Relaxed structures: P63/mmc Be(0001) on Pnma NiSi(111)

25 cells of Be(0001) on 3 of NiSi(111), with [5-4-10] along [1-10]; the film is strained by +2.2% and +0.7% in the plane and +0.0% along its normal. The learned potential PET-MAD placed the film on the substrate, for up to three pairs of terminations. DFT then relaxed up to 6 Å on each side of the interface, with the rest of the substrate held and the rest of the film rigid, and the same atoms of each slab alone.

The interface (Be150Ni60Si60), relaxed in r2SCAN+rVV10:
270
Lattice="6.0976 0 0 0.6468 18.679 0 0 0 35.84" pbc="T T F"
Si 3.081 2.707 7.128
Si 1.264 8.934 7.128
Si 5.545 15.16 7.128
Si 0.781 0.235 7.308
Ni 4.714 1.145 7.32
Si 1.303 5.717 7.297
Si 5.062 6.461 7.308
Ni 2.897 7.371 7.32
Si 5.584 11.943 7.297
Si 3.245 12.688 7.308
Ni 1.08 13.597 7.32
Si 3.767 18.17 7.297
Ni 3.524 4.868 7.569
Ni 1.707 11.094 7.569
Ni 5.988 17.32 7.569
Si 5.37 3.432 7.699
Si 3.553 9.659 7.699
Si 1.736 15.885 7.699
Ni 1.428 3.71 8.436
Ni 5.708 9.936 8.436
Ni 3.891 16.163 8.436
Ni 2.388 1.226 8.757
Ni 0.571 7.452 8.757
Ni 4.851 13.678 8.757
Si 4.646 1.576 9.501
Si 2.829 7.802 9.501
Si 1.012 14.028 9.501
Ni 0.241 0.023 9.668
Ni 4.521 6.249 9.668
Ni 2.704 12.476 9.668
Si 3.125 4.47 9.816
Si 1.308 10.696 9.816
Si 5.589 16.923 9.816
Si 0.68 5.456 9.851
Si 4.961 11.682 9.851
Si 3.144 17.908 9.851
Ni 5.377 3.718 10.067
Ni 3.56 9.944 10.067
Ni 1.743 16.171 10.067
Si 0.983 2.192 10.213
Si 5.264 8.418 10.213
Si 3.447 14.644 10.213
Ni 3.217 2.489 10.986
Ni 1.4 8.715 10.986
Ni 5.681 14.942 10.986
Ni 4.185 0.007 11.221
Ni 2.368 6.234 11.221
Ni 0.551 12.46 11.221
Si 0.335 0.31 11.948
Si 4.616 6.536 11.948
Si 2.799 12.763 11.948
Ni 0.227 5.009 12.16
Ni 4.508 11.235 12.16
Ni 2.691 17.462 12.16
Si 4.916 3.246 12.303
Si 3.099 9.472 12.303
Si 1.282 15.698 12.303
Si 2.475 4.249 12.362
Si 0.658 10.475 12.362
Si 4.939 16.702 12.362
Ni 1.067 2.486 12.505
Ni 5.347 8.712 12.505
Ni 3.53 14.939 12.505
Si 2.776 0.959 12.717
Si 0.959 7.185 12.717
Si 5.239 13.411 12.717
Ni 3.195 7.476 13.415
Ni 1.386 13.711 13.444
Ni 5.035 1.268 13.461
Ni 4.211 4.984 13.704
Ni 2.371 11.222 13.705
Ni 6.667 17.443 13.726
Si 0.358 5.251 14.448
Si 4.597 11.531 14.456
Si 2.802 17.732 14.476
Ni 2.083 3.747 14.587
Ni 6.301 9.995 14.568
Ni 4.513 16.225 14.602
Si 4.919 8.203 14.745
Si 0.671 1.97 14.819
Si 3.107 14.433 14.809
Si 2.436 9.219 14.859
Si 0.646 15.451 14.92
Ni 2.914 1.238 14.975
Si 4.321 3.014 14.978
Ni 1.067 7.455 14.985
Ni 5.342 13.691 15.019
Si 2.8 5.964 15.177
Si 0.967 12.183 15.199
Si 5.297 18.439 15.236
Ni 5.054 6.191 15.93
Ni 3.202 12.419 16.002
Ni 1.458 18.655 16.048
Ni 4.139 9.941 16.133
Ni 6.075 3.719 16.243
Ni 2.357 16.151 16.223
Si 2.39 4.104 16.787
Si 6.438 10.35 16.792
Si 4.693 16.61 16.828
Si 4.25 7.941 17.199
Ni 2.076 8.752 17.198
Si 0.61 7.067 17.314
Si 2.299 14.147 17.342
Ni 6.293 15.011 17.323
Si 2.507 0.935 17.357
Si 6.104 1.728 17.38
Si 4.805 13.279 17.437
Ni 2.933 6.243 17.498
Ni 0.892 12.468 17.523
Ni 4.659 0.065 17.596
Ni 4.047 2.67 17.552
Si 2.612 10.895 17.755
Si 4.762 4.857 17.874
Si 0.929 17.16 17.861
Ni 4.807 11.185 18.147
Ni 3.127 17.554 18.122
Ni 0.895 5.081 18.159
Ni 1.666 2.743 18.301
Ni 5.831 8.879 18.291
Ni 3.949 15.143 18.281
Be 1.843 6.846 19.502
Be 4.982 1.641 19.589
Be 3.773 8.467 19.556
Be 1.552 9.248 19.639
Be 0.826 13.743 19.587
Be 3.211 0.157 19.725
Be 1.097 1.017 19.738
Be 2.332 4.588 19.687
Be 3.987 6.1 19.729
Be 1.168 11.505 19.669
Be 3.042 13.119 19.676
Be 6.378 15.908 19.742
Be 3.377 10.782 19.848
Be 6.017 18.135 19.77
Be 2.868 2.398 19.927
Be 0.543 3.326 19.926
Be 4.484 3.824 19.876
Be 6.015 5.398 19.942
Be 5.774 7.563 19.884
Be 5.12 12.281 19.888
Be 2.502 15.275 19.851
Be 4.207 16.665 19.872
Be 2.007 17.426 19.918
Be 5.468 10.049 19.964
Be 4.75 14.468 20.018
Be 3.196 7.178 21.486
Be 1.066 7.943 21.522
Be 2.865 9.445 21.506
Be 4.466 0.46 21.561
Be 2.31 1.185 21.614
Be 0.147 1.97 21.616
Be 4.069 2.663 21.648
Be 3.599 4.9 21.56
Be 1.433 5.655 21.556
Be 5.333 6.447 21.61
Be 5.014 8.719 21.633
Be 0.721 10.235 21.58
Be 2.461 11.734 21.579
Be 6.411 12.459 21.578
Be 4.212 13.198 21.631
Be 2.063 13.938 21.571
Be 6.021 14.685 21.625
Be 1.614 16.187 21.627
Be 5.54 16.903 21.572
Be 1.189 18.459 21.589
Be 1.893 3.417 21.67
Be 5.787 4.177 21.668
Be 4.625 10.968 21.669
Be 3.785 15.415 21.696
Be 3.358 17.637 21.653
Be 1.932 6.937 23.341
Be 3.19 0.214 23.394
Be 1.013 0.968 23.399
Be 4.945 1.7 23.384
Be 2.76 2.453 23.416
Be 0.59 3.209 23.427
Be 4.505 3.95 23.409
Be 2.34 4.699 23.389
Be 6.269 5.45 23.407
Be 4.091 6.188 23.376
Be 5.873 7.689 23.388
Be 3.7 8.429 23.353
Be 1.54 9.186 23.365
Be 5.48 9.936 23.415
Be 3.306 10.669 23.394
Be 1.145 11.43 23.382
Be 5.083 12.181 23.409
Be 2.91 12.929 23.381
Be 0.748 13.677 23.378
Be 4.668 14.428 23.42
Be 2.486 15.178 23.412
Be 6.413 15.926 23.4
Be 4.246 16.664 23.42
Be 2.071 17.412 23.422
Be 5.998 18.15 23.39
Be 4.481 0.473 25.194
Be 2.311 1.221 25.194
Be 0.142 1.968 25.194
Be 4.07 2.715 25.194
Be 1.901 3.462 25.194
Be 5.83 4.209 25.194
Be 3.66 4.957 25.194
Be 1.491 5.704 25.194
Be 5.419 6.451 25.194
Be 3.25 7.198 25.194
Be 1.081 7.945 25.194
Be 5.009 8.692 25.194
Be 2.84 9.44 25.194
Be 0.671 10.187 25.194
Be 4.599 10.934 25.194
Be 2.43 11.681 25.194
Be 6.358 12.428 25.194
Be 4.189 13.175 25.194
Be 2.019 13.922 25.194
Be 5.948 14.67 25.194
Be 3.779 15.417 25.194
Be 1.609 16.164 25.194
Be 5.538 16.911 25.194
Be 3.368 17.658 25.194
Be 1.199 18.405 25.194
Be 3.183 0.221 26.979
Be 1.014 0.968 26.979
Be 4.942 1.715 26.979
Be 2.772 2.463 26.979
Be 0.603 3.21 26.979
Be 4.532 3.957 26.979
Be 2.362 4.704 26.979
Be 0.193 5.451 26.979
Be 4.121 6.198 26.979
Be 1.952 6.946 26.979
Be 5.88 7.693 26.979
Be 3.711 8.44 26.979
Be 1.542 9.187 26.979
Be 5.47 9.934 26.979
Be 3.301 10.681 26.979
Be 1.132 11.429 26.979
Be 5.06 12.176 26.979
Be 2.891 12.923 26.979
Be 0.722 13.67 26.979
Be 4.65 14.417 26.979
Be 2.481 15.164 26.979
Be 6.409 15.912 26.979
Be 4.24 16.659 26.979
Be 2.07 17.406 26.979
Be 5.999 18.153 26.979
Be 4.482 0.475 28.801
Be 2.313 1.222 28.801
Be 0.143 1.97 28.801
Be 4.072 2.717 28.801
Be 1.903 3.464 28.801
Be 5.831 4.211 28.801
Be 3.662 4.958 28.801
Be 1.492 5.705 28.801
Be 5.421 6.452 28.801
Be 3.251 7.2 28.801
Be 1.082 7.947 28.801
Be 5.01 8.694 28.801
Be 2.841 9.441 28.801
Be 0.672 10.188 28.801
Be 4.6 10.935 28.801
Be 2.431 11.683 28.801
Be 6.359 12.43 28.801
Be 4.19 13.177 28.801
Be 2.021 13.924 28.801
Be 5.949 14.671 28.801
Be 3.78 15.418 28.801
Be 1.611 16.166 28.801
Be 5.539 16.913 28.801
Be 3.37 17.66 28.801
Be 1.2 18.407 28.801

The strained slab of P63/mmc Be(0001) alone (Be150), relaxed in r2SCAN+rVV10:
150
Lattice="6.0976 0 0 0.6468 18.679 0 0 0 22.4" pbc="T T F"
Be 3.191 0.195 6.67
Be 1.022 0.942 6.67
Be 4.95 1.689 6.67
Be 2.781 2.436 6.67
Be 0.612 3.184 6.67
Be 4.54 3.931 6.67
Be 2.371 4.678 6.67
Be 0.201 5.425 6.67
Be 4.13 6.173 6.67
Be 1.96 6.92 6.67
Be 5.889 7.667 6.67
Be 3.719 8.414 6.67
Be 1.55 9.161 6.67
Be 5.478 9.908 6.67
Be 3.309 10.655 6.67
Be 1.14 11.402 6.67
Be 5.068 12.149 6.67
Be 2.899 12.897 6.67
Be 0.73 13.644 6.67
Be 4.658 14.391 6.67
Be 2.489 15.138 6.67
Be 6.417 15.885 6.67
Be 4.248 16.632 6.67
Be 2.079 17.38 6.67
Be 6.007 18.127 6.67
Be 4.484 0.45 8.493
Be 2.315 1.197 8.493
Be 0.146 1.944 8.494
Be 4.074 2.691 8.493
Be 1.905 3.438 8.493
Be 5.833 4.186 8.493
Be 3.664 4.933 8.493
Be 1.495 5.68 8.493
Be 5.423 6.427 8.493
Be 3.254 7.174 8.493
Be 1.085 7.922 8.493
Be 5.013 8.669 8.493
Be 2.844 9.416 8.493
Be 0.674 10.163 8.494
Be 4.603 10.91 8.493
Be 2.433 11.657 8.493
Be 6.362 12.404 8.493
Be 4.192 13.152 8.493
Be 2.023 13.899 8.493
Be 5.952 14.646 8.493
Be 3.782 15.393 8.493
Be 1.613 16.14 8.493
Be 5.541 16.887 8.493
Be 3.372 17.634 8.493
Be 1.203 18.382 8.493
Be 3.189 0.193 10.289
Be 1.02 0.94 10.289
Be 4.949 1.687 10.289
Be 2.779 2.435 10.289
Be 0.61 3.182 10.289
Be 4.538 3.929 10.289
Be 2.369 4.676 10.289
Be 0.2 5.423 10.289
Be 4.128 6.17 10.289
Be 1.959 6.918 10.289
Be 5.887 7.665 10.289
Be 3.718 8.412 10.289
Be 1.549 9.159 10.289
Be 5.477 9.906 10.289
Be 3.308 10.653 10.289
Be 1.138 11.4 10.289
Be 5.067 12.148 10.289
Be 2.898 12.895 10.289
Be 0.728 13.642 10.289
Be 4.657 14.389 10.289
Be 2.487 15.136 10.289
Be 6.416 15.883 10.289
Be 4.247 16.631 10.289
Be 2.077 17.378 10.289
Be 6.005 18.125 10.289
Be 4.487 0.444 12.089
Be 2.318 1.191 12.089
Be 0.149 1.938 12.089
Be 4.077 2.685 12.089
Be 1.908 3.432 12.089
Be 5.836 4.179 12.089
Be 3.667 4.926 12.089
Be 1.498 5.674 12.089
Be 5.426 6.421 12.089
Be 3.257 7.168 12.089
Be 1.087 7.915 12.089
Be 5.016 8.662 12.089
Be 2.846 9.409 12.089
Be 0.677 10.157 12.089
Be 4.606 10.904 12.089
Be 2.436 11.651 12.089
Be 6.365 12.398 12.089
Be 4.195 13.145 12.089
Be 2.026 13.892 12.089
Be 5.954 14.64 12.089
Be 3.785 15.387 12.089
Be 1.616 16.134 12.089
Be 5.544 16.881 12.089
Be 3.375 17.628 12.089
Be 1.206 18.375 12.089
Be 3.189 0.191 13.874
Be 1.02 0.938 13.874
Be 4.948 1.685 13.874
Be 2.779 2.433 13.874
Be 0.61 3.18 13.874
Be 4.538 3.927 13.874
Be 2.369 4.674 13.874
Be 0.2 5.421 13.874
Be 4.128 6.168 13.874
Be 1.959 6.916 13.874
Be 5.887 7.663 13.874
Be 3.718 8.41 13.874
Be 1.548 9.157 13.874
Be 5.477 9.904 13.874
Be 3.308 10.651 13.874
Be 1.138 11.399 13.874
Be 5.067 12.146 13.874
Be 2.897 12.893 13.874
Be 0.728 13.64 13.874
Be 4.656 14.387 13.874
Be 2.487 15.134 13.874
Be 6.415 15.881 13.874
Be 4.246 16.629 13.874
Be 2.077 17.376 13.874
Be 6.005 18.123 13.874
Be 4.489 0.445 15.696
Be 2.319 1.192 15.696
Be 0.15 1.94 15.696
Be 4.078 2.687 15.696
Be 1.909 3.434 15.696
Be 5.837 4.181 15.696
Be 3.668 4.928 15.696
Be 1.499 5.675 15.696
Be 5.427 6.422 15.696
Be 3.258 7.17 15.696
Be 1.089 7.917 15.696
Be 5.017 8.664 15.696
Be 2.848 9.411 15.696
Be 0.678 10.158 15.696
Be 4.607 10.905 15.696
Be 2.438 11.653 15.696
Be 6.366 12.4 15.696
Be 4.197 13.147 15.696
Be 2.027 13.894 15.696
Be 5.956 14.641 15.696
Be 3.786 15.388 15.696
Be 1.617 16.136 15.696
Be 5.545 16.883 15.696
Be 3.376 17.63 15.696
Be 1.207 18.377 15.696

The interface (Be150Ni60Si60), relaxed in r2SCAN+rVV10:
270
Lattice="6.0976 0 0 0.6468 18.679 0 0 0 35.84" pbc="T T F"
Ni 2.74 0.942 7.081
Ni 0.923 7.168 7.081
Ni 5.203 13.395 7.081
Si 4.907 1.406 7.37
Si 3.09 7.633 7.37
Si 1.273 13.859 7.37
Si 0.888 5.046 7.557
Si 5.169 11.272 7.557
Si 3.352 17.498 7.557
Si 3.219 4.424 7.699
Ni 4.796 6.068 7.69
Si 1.402 10.65 7.699
Ni 2.979 12.294 7.69
Si 5.683 16.877 7.699
Ni 1.162 18.521 7.69
Si 1.106 2.139 8.027
Ni 5.401 3.553 7.952
Si 5.387 8.365 8.027
Ni 3.584 9.779 7.952
Si 3.57 14.591 8.027
Ni 1.767 16.006 7.952
Ni 3.313 2.45 8.888
Ni 1.496 8.677 8.888
Ni 5.777 14.903 8.888
Ni 2.422 6.186 9.098
Ni 0.605 12.412 9.098
Ni 4.886 18.639 9.098
Si 0.356 0.308 9.849
Si 4.637 6.534 9.849
Si 2.82 12.761 9.849
Ni 0.259 5 9.995
Ni 4.54 11.226 9.995
Ni 2.723 17.453 9.995
Si 4.959 3.247 10.207
Si 2.502 4.207 10.211
Si 3.142 9.473 10.207
Si 0.685 10.433 10.211
Si 1.325 15.7 10.207
Si 4.966 16.66 10.211
Ni 1.093 2.459 10.379
Ni 5.373 8.685 10.379
Ni 3.556 14.911 10.379
Si 2.802 0.918 10.569
Si 0.985 7.145 10.569
Si 5.266 13.371 10.569
Ni 5.034 1.245 11.323
Ni 3.217 7.471 11.323
Ni 1.4 13.697 11.323
Ni 4.192 4.991 11.586
Ni 2.376 11.217 11.586
Ni 6.656 17.443 11.586
Si 0.335 5.287 12.294
Si 4.616 11.514 12.294
Si 2.799 17.74 12.294
Ni 2.044 3.76 12.505
Ni 6.324 9.986 12.505
Ni 4.508 16.212 12.505
Si 0.635 1.997 12.648
Si 4.916 8.223 12.648
Si 3.099 14.449 12.648
Si 4.292 3 12.707
Si 2.475 9.226 12.707
Si 0.658 15.453 12.707
Ni 2.884 1.237 12.85
Ni 1.067 7.463 12.85
Ni 5.347 13.69 12.85
Si 2.776 5.936 13.062
Si 0.959 12.162 13.062
Si 5.239 18.388 13.062
Ni 5.018 6.224 13.783
Ni 3.197 12.459 13.799
Ni 1.374 18.667 13.765
Ni 6.011 3.75 14.047
Ni 4.174 9.975 14.068
Ni 2.375 16.195 14.071
Si 2.172 4.069 14.762
Si 6.418 10.289 14.814
Si 4.621 16.525 14.804
Ni 3.857 2.514 14.931
Ni 2.031 8.75 14.983
Ni 6.318 14.991 14.962
Si 2.453 0.721 15.096
Si 0.628 6.985 15.117
Si 4.905 13.217 15.149
Si 6.093 1.736 15.168
Si 4.269 7.972 15.198
Si 2.45 14.206 15.237
Ni 4.714 0.002 15.346
Ni 2.897 6.23 15.356
Ni 1.055 12.464 15.367
Si 4.598 4.676 15.541
Si 2.758 10.913 15.574
Si 1.008 17.181 15.585
Ni 0.791 5.019 16.276
Ni 5.015 11.242 16.348
Ni 1.695 2.473 16.385
Ni 3.276 17.484 16.36
Ni 5.957 8.679 16.474
Ni 4.14 14.96 16.509
Si 3.956 2.711 17.236
Si 6.417 15.283 17.246
Si 2.052 8.995 17.361
Ni 5.795 1.408 17.597
Ni 3.9 7.532 17.602
Si 2.37 5.885 17.737
Si 4.162 13.02 17.73
Si 1.914 0.667 17.766
Ni 4.585 5.062 17.799
Si 6.167 6.754 17.773
Ni 2.623 11.344 17.813
Si 0.436 12.31 17.77
Ni 2.002 13.892 17.774
Ni 1.006 17.632 17.846
Si 4.832 18.605 17.762
Si 0.141 3.576 17.867
Si 4.338 9.725 17.998
Si 2.712 16.063 18.074
Ni 2.335 3.696 18.322
Ni 0.395 10.178 18.266
Ni 4.924 16.458 18.293
Be 3.805 6.103 19.719
Be 2.807 12.781 19.719
Be 0.781 0.709 19.772
Be 4.753 1.547 19.753
Be 4.193 3.82 19.752
Be 5.909 5.27 19.822
Be 1.493 6.822 19.764
Be 3.433 8.349 19.776
Be 5.023 12.083 19.807
Be 0.605 13.607 19.805
Be 4.503 14.413 19.802
Be 5.746 17.922 19.822
Be 2.951 0.029 19.863
Be 2.574 2.287 19.941
Be 5.531 7.585 19.872
Be 1.281 9.064 19.908
Be 3.166 10.556 19.892
Be 1.041 11.324 19.904
Be 6.203 15.798 19.898
Be 1.855 17.201 19.935
Be 0.489 3.024 19.955
Be 5.281 9.814 20.028
Be 2.292 14.974 19.979
Be 2.033 4.696 20.056
Be 3.902 16.496 20.086
Be 4.251 0.316 21.631
Be 6.031 1.784 21.644
Be 3.874 2.559 21.643
Be 5.099 6.304 21.629
Be 2.933 7.045 21.585
Be 2.6 9.334 21.636
Be 2.09 1.084 21.675
Be 1.691 3.321 21.737
Be 5.585 4.043 21.655
Be 3.42 4.811 21.673
Be 1.145 5.59 21.671
Be 0.77 7.839 21.657
Be 4.73 8.572 21.681
Be 0.469 10.092 21.732
Be 4.421 10.855 21.683
Be 2.271 11.569 21.666
Be 6.202 12.314 21.663
Be 4.023 13.051 21.65
Be 1.844 13.75 21.684
Be 5.755 14.503 21.656
Be 3.571 15.241 21.735
Be 1.391 15.986 21.688
Be 5.298 16.741 21.727
Be 3.114 17.532 21.706
Be 0.945 18.224 21.654
Be 0.789 0.815 23.446
Be 4.711 1.569 23.441
Be 3.854 6.066 23.438
Be 1.69 6.812 23.439
Be 5.621 7.549 23.448
Be 3.458 8.302 23.443
Be 2.961 0.077 23.459
Be 2.547 2.325 23.476
Be 0.364 3.063 23.465
Be 4.283 3.814 23.455
Be 2.106 4.574 23.48
Be 6.023 5.305 23.455
Be 1.306 9.049 23.465
Be 5.249 9.791 23.486
Be 3.089 10.538 23.462
Be 0.936 11.296 23.475
Be 4.868 12.037 23.457
Be 2.699 12.783 23.457
Be 0.516 13.538 23.456
Be 4.443 14.278 23.47
Be 2.261 15.021 23.483
Be 6.184 15.767 23.475
Be 4.006 16.514 23.5
Be 1.836 17.258 23.477
Be 5.769 18.007 23.463
Be 4.252 0.334 25.262
Be 2.083 1.081 25.262
Be 6.011 1.828 25.262
Be 3.842 2.575 25.262
Be 1.673 3.323 25.262
Be 5.601 4.07 25.262
Be 3.432 4.817 25.262
Be 1.263 5.564 25.262
Be 5.191 6.311 25.262
Be 3.022 7.059 25.262
Be 0.852 7.806 25.262
Be 4.781 8.553 25.262
Be 2.611 9.3 25.262
Be 0.442 10.047 25.262
Be 4.371 10.794 25.262
Be 2.201 11.541 25.262
Be 6.13 12.289 25.262
Be 3.96 13.036 25.262
Be 1.791 13.783 25.262
Be 5.719 14.53 25.262
Be 3.55 15.277 25.262
Be 1.381 16.024 25.262
Be 5.309 16.772 25.262
Be 3.14 17.519 25.262
Be 0.971 18.266 25.262
Be 2.954 0.082 27.047
Be 0.785 0.829 27.047
Be 4.713 1.576 27.047
Be 2.544 2.323 27.047
Be 0.375 3.07 27.047
Be 4.303 3.817 27.047
Be 2.134 4.565 27.047
Be 6.062 5.312 27.047
Be 3.893 6.059 27.047
Be 1.724 6.806 27.047
Be 5.652 7.553 27.047
Be 3.483 8.3 27.047
Be 1.313 9.048 27.047
Be 5.242 9.795 27.047
Be 3.073 10.542 27.047
Be 0.903 11.289 27.047
Be 4.832 12.036 27.047
Be 2.662 12.783 27.047
Be 0.493 13.531 27.047
Be 4.421 14.278 27.047
Be 2.252 15.025 27.047
Be 6.18 15.772 27.047
Be 4.011 16.519 27.047
Be 1.842 17.266 27.047
Be 5.77 18.014 27.047
Be 4.254 0.336 28.869
Be 2.084 1.083 28.869
Be 6.013 1.83 28.869
Be 3.843 2.577 28.869
Be 1.674 3.324 28.869
Be 5.603 4.072 28.869
Be 3.433 4.819 28.869
Be 1.264 5.566 28.869
Be 5.192 6.313 28.869
Be 3.023 7.06 28.869
Be 0.854 7.807 28.869
Be 4.782 8.554 28.869
Be 2.613 9.302 28.869
Be 0.444 10.049 28.869
Be 4.372 10.796 28.869
Be 2.203 11.543 28.869
Be 6.131 12.29 28.869
Be 3.962 13.037 28.869
Be 1.792 13.785 28.869
Be 5.721 14.532 28.869
Be 3.551 15.279 28.869
Be 1.382 16.026 28.869
Be 5.311 16.773 28.869
Be 3.141 17.52 28.869
Be 0.972 18.268 28.869
